Relaxed structures: Fm-3m NaI(100) on I4/mmm CaO2(001)

1 cell of NaI(100) on 2 of CaO2(001), with [01-1] along [110]; the film is strained by +2.6% and +2.6% in the plane and −0.9% along its normal. The learned potential PET-MAD placed the film on the substrate, for up to three pairs of terminations. DFT then relaxed up to 6 Å on each side of the interface, with the rest of the substrate held and the rest of the film rigid, and the same atoms of each slab alone.

The interface (12 Ca, 6 I, 6 Na and 24 O atoms), relaxed in r2SCAN+rVV10:
48
Lattice="3.2731 3.2731 0 -3.2731 3.2731 0 0 0 50.4" pbc="T T F"
O -0.003 3.264 6.784
O -0.002 6.537 6.784
Ca -1.639 4.902 7.606
Ca 1.634 4.902 7.606
O 0 3.267 8.293
O 0 6.54 8.293
O 1.622 1.641 10.146
O 1.622 4.914 10.146
Ca -0.01 3.274 10.908
Ca 3.264 3.274 10.908
O -1.637 1.637 11.643
O 1.637 1.637 11.643
O 0 0 13.457
O 0 3.273 13.457
Ca -1.637 1.637 14.209
Ca 1.637 1.637 14.209
O 0 0 14.96
O 0 3.273 14.96
O -1.637 1.637 16.774
O 1.637 1.637 16.774
Ca 0 0 17.525
Ca 0 3.273 17.525
O -1.637 1.637 18.277
O 1.637 1.637 18.277
O 0 0 20.091
O 0 3.273 20.091
Ca -1.634 4.895 20.848
Ca 1.639 4.895 20.843
O 0.005 3.244 21.576
O 0.005 6.517 21.586
O 1.633 1.639 23.449
O 1.627 4.917 23.449
Ca -0.002 3.273 23.946
Ca -0.002 6.542 24.364
O -1.631 4.896 24.955
O 1.637 4.899 24.956
Na -0.049 3.271 27.799
I 3.229 3.272 27.784
Na 3.228 3.272 30.947
I -0.045 3.272 30.955
Na -0.049 3.272 34.121
I 3.224 3.272 34.121
I -0.049 3.272 37.284
Na 3.224 3.272 37.284
I 3.228 3.274 40.414
Na -0.032 3.281 40.473
Na 3.234 3.276 43.492
I -0.04 3.273 43.65

The strained slab of Fm-3m NaI(100) alone (6 I and 6 Na atoms), relaxed in r2SCAN+rVV10:
12
Lattice="3.2731 3.2731 0 -3.2731 3.2731 0 0 0 30.24" pbc="T T F"
I 3.228 3.275 7.172
Na -0.045 3.275 7.33
I -0.049 3.276 10.41
Na 3.224 3.275 10.351
Na -0.053 3.274 13.539
I 3.22 3.274 13.539
I -0.053 3.274 16.701
Na 3.22 3.274 16.701
I 3.224 3.276 19.831
Na -0.036 3.283 19.891
Na 3.23 3.278 22.91
I -0.044 3.276 23.068
